Relaxed structures: R-3m RbSmO2(10-14) on C2/m As2Te3(001)

4 cells of RbSmO2(10-14) on 4 of As2Te3(001), with [20-2-1] along [010]; the film is strained by +4.4% and +2.6% in the plane and −2.0% along its normal. The learned potential PET-MAD placed the film on the substrate, for up to three pairs of terminations. DFT then relaxed up to 6 Å on each side of the interface, with the rest of the substrate held and the rest of the film rigid, and the same atoms of each slab alone.

The interface (48 As, 56 O, 28 Rb, 28 Sm and 72 Te atoms), relaxed in r2SCAN+rVV10:
232
Lattice="-8.0433 0 0 0 -14.6534 0 0 0 60.48" pbc="T T F"
As -6.018 -7.676 7.005
As -1.996 -7.676 7.005
As -8.029 -0.349 7.005
As -4.007 -0.349 7.005
Te -8.04 -12.551 7.852
Te -4.019 -12.551 7.852
Te -6.029 -5.224 7.852
Te -2.008 -5.224 7.852
Te -8.029 -8.746 8.442
Te -4.008 -8.746 8.442
Te -6.018 -1.419 8.442
Te -1.997 -1.419 8.442
As -6.036 -13.354 9.821
As -2.014 -13.354 9.821
As -4.025 -6.027 9.821
As -0.003 -6.027 9.821
Te -6.032 -10.848 10.918
Te -2.01 -10.848 10.918
Te -4.021 -3.521 10.918
Te 0.001 -3.521 10.918
Te -4.023 -14.357 11.574
Te -0.002 -14.357 11.574
Te -6.034 -7.03 11.574
Te -2.012 -7.03 11.574
As -4.022 -11.829 12.67
As 0 -11.829 12.67
As -6.032 -4.503 12.67
As -2.011 -4.503 12.67
Te -4.022 -9.211 14.129
Te 0 -9.211 14.129
Te -6.032 -1.884 14.129
Te -2.011 -1.884 14.129
Te -6.032 -12.734 14.601
Te -2.011 -12.734 14.601
Te -4.022 -5.407 14.601
Te 0 -5.407 14.601
As -6.032 -10.3 15.627
As -2.011 -10.3 15.627
As -4.022 -2.974 15.627
As 0 -2.974 15.627
As -4.022 -14.109 16.881
As 0 -14.109 16.881
As -6.032 -6.782 16.881
As -2.011 -6.782 16.881
Te -4.022 -11.675 17.908
Te 0 -11.675 17.908
Te -6.032 -4.349 17.908
Te -2.011 -4.349 17.908
Te -4.022 -7.872 18.379
Te 0 -7.872 18.379
Te -6.032 -0.545 18.379
Te -2.011 -0.545 18.379
As -6.032 -12.58 19.839
As -2.011 -12.58 19.839
As -4.022 -5.253 19.839
As 0 -5.253 19.839
Te -6.032 -10.048 20.924
Te -2.011 -10.048 20.924
Te -4.022 -2.721 20.924
Te 0 -2.721 20.924
Te -4.022 -13.552 21.574
Te 0 -13.552 21.574
Te -6.032 -6.225 21.574
Te -2.011 -6.225 21.574
As -4.022 -11.02 22.66
As 0 -11.02 22.66
As -6.032 -3.693 22.66
As -2.011 -3.693 22.66
Te -4.022 -8.401 24.119
Te 0 -8.401 24.119
Te -6.032 -1.075 24.119
Te -2.011 -1.075 24.119
Te -6.032 -11.924 24.591
Te -2.011 -11.924 24.591
Te -4.022 -4.597 24.591
Te 0 -4.597 24.591
As -6.032 -9.491 25.617
As -2.011 -9.491 25.617
As -4.022 -2.164 25.617
As 0 -2.164 25.617
As -4.022 -13.299 26.871
As 0 -13.299 26.871
As -6.032 -5.972 26.871
As -2.011 -5.972 26.871
Te -4.022 -10.866 27.897
Te 0 -10.866 27.897
Te -6.032 -3.539 27.897
Te -2.011 -3.539 27.897
Te -6.032 -14.389 28.369
Te -2.011 -14.389 28.369
Te -4.022 -7.062 28.369
Te 0 -7.062 28.369
As -6.032 -11.77 29.829
As -2.011 -11.77 29.829
As -4.022 -4.443 29.829
As 0 -4.443 29.829
Te -2.039 -9.266 30.947
Te -6.076 -9.242 30.911
Te -3.97 -1.954 30.971
Te -8.001 -1.94 31.008
Te -8.034 -12.768 31.527
Te -4.097 -12.774 31.543
Te -6.016 -5.38 31.606
Te -1.999 -5.396 31.551
As -4.112 -10.283 32.613
As -0.045 -10.276 32.611
As -5.995 -2.905 32.748
As -1.902 -2.823 32.756
Te -4.063 -7.511 33.789
Te -0.086 -7.549 33.829
Te -1.993 -0.137 33.794
Te -6.133 -0.201 34.228
Te -2.072 -11.144 34.5
Te -6.057 -10.997 34.728
Te -7.902 -3.852 34.712
Te -3.964 -3.608 34.82
As -2.113 -8.633 35.222
As -6.092 -8.491 35.37
As -3.851 -1.048 35.388
As -7.704 -1.525 36.008
Rb -1.472 -13.859 37.507
O -6.776 -1.811 37.488
Rb -1.745 -3.496 37.877
Rb -1.426 -10.544 38.029
Rb -1.298 -6.931 37.96
Sm -5.279 -14.445 38.212
O -6.836 -12.798 38.156
O -6.918 -9.073 38.177
O -6.839 -5.45 38.195
Sm -5.356 -3.758 38.206
Sm -5.473 -10.906 38.273
Sm -5.439 -7.287 38.306
O -3.846 -12.716 38.386
O -3.892 -9.097 38.417
O -3.834 -5.425 38.409
O -3.934 -1.801 38.441
O -5.212 -14.556 40.448
O -5.2 -10.913 40.517
O -5.189 -7.252 40.542
O -5.237 -3.602 40.464
Rb -7.843 -1.665 40.536
Rb -7.737 -12.713 40.694
Sm -3.592 -12.712 40.709
Sm -3.613 -9.066 40.696
Rb -7.733 -9.02 40.748
Rb -7.723 -5.35 40.73
Sm -3.611 -5.414 40.721
Sm -3.645 -1.737 40.678
O -2.105 -14.559 40.889
O -2.09 -10.898 40.887
O -2.092 -7.228 40.888
O -2.103 -3.564 40.869
O -3.432 -12.789 43.062
O -3.432 -9.126 43.062
O -3.432 -5.463 43.062
O -3.432 -1.799 43.062
Rb -5.936 -14.52 43.254
Sm -1.915 -14.517 43.253
Rb -5.936 -10.857 43.254
Sm -1.915 -10.854 43.253
Rb -5.936 -7.193 43.254
Sm -1.915 -7.191 43.253
Rb -5.936 -3.53 43.254
Sm -1.915 -3.527 43.253
O -0.403 -12.585 43.446
O -0.403 -8.922 43.446
O -0.403 -5.258 43.446
O -0.403 -1.595 43.446
O -1.701 -14.621 45.622
O -1.701 -10.958 45.622
O -1.701 -7.295 45.622
O -1.701 -3.631 45.622
Rb -4.206 -12.688 45.814
Sm -0.185 -12.686 45.814
Rb -4.206 -9.025 45.814
Sm -0.185 -9.022 45.814
Rb -4.206 -5.362 45.814
Sm -0.185 -5.359 45.814
Rb -4.206 -1.698 45.814
Sm -0.185 -1.696 45.814
O -6.716 -14.417 46.006
O -6.716 -10.753 46.006
O -6.716 -7.09 46.006
O -6.716 -3.427 46.006
O -8.014 -12.789 48.182
O -8.014 -9.126 48.182
O -8.014 -5.463 48.182
O -8.014 -1.799 48.182
Sm -6.498 -14.517 48.374
Rb -2.475 -14.52 48.375
Sm -6.498 -10.854 48.374
Rb -2.475 -10.857 48.375
Sm -6.498 -7.191 48.374
Rb -2.475 -7.193 48.375
Sm -6.498 -3.527 48.374
Rb -2.475 -3.53 48.375
O -4.986 -12.585 48.567
O -4.986 -8.922 48.567
O -4.986 -5.258 48.567
O -4.986 -1.595 48.567
O -6.343 -14.477 50.647
O -6.343 -10.814 50.647
O -6.343 -7.151 50.647
O -6.343 -3.487 50.647
Rb -0.673 -12.653 50.868
Sm -4.857 -12.641 50.862
Sm -4.857 -8.978 50.862
Rb -0.673 -8.99 50.868
Sm -4.857 -5.314 50.862
Rb -0.673 -5.326 50.868
Sm -4.857 -1.651 50.862
Rb -0.673 -1.663 50.868
O -3.343 -14.474 51.024
O -3.343 -10.81 51.024
O -3.343 -7.147 51.024
O -3.343 -3.484 51.024
O -4.674 -12.636 53.098
O -4.674 -8.973 53.098
O -4.674 -5.31 53.098
O -4.674 -1.646 53.098
Sm -3.053 -14.475 53.162
Sm -3.053 -10.811 53.162
Sm -3.053 -7.148 53.162
Sm -3.053 -3.485 53.162
O -1.738 -12.639 53.373
O -1.738 -8.976 53.373
O -1.738 -5.312 53.373
O -1.738 -1.649 53.373
Rb -6.941 -14.478 53.609
Rb -6.941 -10.815 53.609
Rb -6.941 -7.151 53.609
Rb -6.941 -3.488 53.609

The strained slab of R-3m RbSmO2(10-14) alone (56 O, 28 Rb and 28 Sm atoms), relaxed in r2SCAN+rVV10:
112
Lattice="-8.0433 0 0 0 -14.6534 0 0 0 28.8" pbc="T T F"
Rb -1.589 -14.551 6.531
Rb -1.59 -10.887 6.531
Rb -1.589 -7.224 6.531
Rb -1.59 -3.561 6.531
O -6.997 -12.721 6.718
O -6.996 -9.057 6.717
O -6.997 -5.394 6.718
O -6.996 -1.731 6.717
Sm -5.593 -14.555 6.897
Sm -5.593 -10.891 6.897
Sm -5.593 -7.228 6.897
Sm -5.593 -3.565 6.897
O -3.958 -12.722 6.97
O -3.957 -9.058 6.971
O -3.958 -5.395 6.971
O -3.957 -1.732 6.971
O -5.324 -14.554 9.102
O -5.324 -10.891 9.103
O -5.324 -7.228 9.102
O -5.324 -3.564 9.103
Rb -7.868 -12.713 9.302
Sm -3.72 -12.719 9.266
Sm -3.72 -9.056 9.267
Rb -7.868 -9.049 9.302
Rb -7.868 -5.386 9.302
Sm -3.72 -5.393 9.266
Rb -7.868 -1.723 9.301
Sm -3.72 -1.729 9.266
O -2.209 -14.551 9.457
O -2.209 -10.887 9.457
O -2.209 -7.224 9.457
O -2.209 -3.561 9.457
O -3.556 -12.782 11.646
O -3.556 -9.119 11.646
O -3.556 -5.456 11.646
O -3.556 -1.792 11.646
Rb -6.06 -14.513 11.838
Sm -2.04 -14.51 11.837
Rb -6.06 -10.849 11.838
Sm -2.04 -10.847 11.837
Rb -6.06 -7.186 11.838
Sm -2.04 -7.183 11.837
Rb -6.06 -3.523 11.838
Sm -2.04 -3.52 11.837
O -0.527 -12.578 12.03
O -0.527 -8.914 12.03
O -0.527 -5.251 12.03
O -0.527 -1.588 12.03
O -1.826 -14.614 14.206
O -1.826 -10.951 14.206
O -1.826 -7.287 14.206
O -1.826 -3.624 14.206
Rb -4.33 -12.681 14.398
Sm -0.309 -12.678 14.398
Rb -4.33 -9.018 14.398
Sm -0.309 -9.015 14.398
Rb -4.33 -5.354 14.398
Sm -0.309 -5.352 14.398
Rb -4.33 -1.691 14.398
Sm -0.309 -1.688 14.398
O -6.84 -14.409 14.59
O -6.84 -10.746 14.59
O -6.84 -7.083 14.59
O -6.84 -3.419 14.59
O -0.095 -12.782 16.767
O -0.095 -9.119 16.767
O -0.095 -5.456 16.767
O -0.095 -1.792 16.767
Sm -6.622 -14.51 16.958
Rb -2.6 -14.513 16.959
Sm -6.622 -10.847 16.958
Rb -2.6 -10.849 16.959
Sm -6.622 -7.183 16.958
Rb -2.6 -7.186 16.959
Sm -6.622 -3.52 16.958
Rb -2.6 -3.523 16.959
O -5.11 -12.578 17.151
O -5.11 -8.914 17.151
O -5.11 -5.251 17.151
O -5.11 -1.588 17.151
O -6.467 -14.47 19.232
O -6.467 -10.807 19.232
O -6.467 -7.143 19.232
O -6.467 -3.48 19.232
Sm -4.981 -12.634 19.447
Sm -4.981 -8.97 19.447
Sm -4.981 -5.307 19.447
Sm -4.981 -1.644 19.447
Rb -0.797 -12.646 19.452
Rb -0.797 -8.982 19.452
Rb -0.797 -5.319 19.452
Rb -0.797 -1.656 19.452
O -3.468 -14.466 19.608
O -3.468 -10.803 19.608
O -3.468 -7.14 19.608
O -3.468 -3.477 19.608
Sm -3.177 -14.467 21.746
O -4.798 -12.629 21.682
Sm -3.177 -10.804 21.746
O -4.798 -8.966 21.682
Sm -3.177 -7.141 21.746
O -4.798 -5.302 21.682
Sm -3.177 -3.477 21.746
O -4.798 -1.639 21.682
O -1.862 -12.632 21.957
O -1.862 -8.969 21.957
O -1.862 -5.305 21.957
O -1.862 -1.642 21.957
Rb -7.065 -14.47 22.193
Rb -7.065 -10.807 22.193
Rb -7.065 -7.144 22.193
Rb -7.065 -3.481 22.193
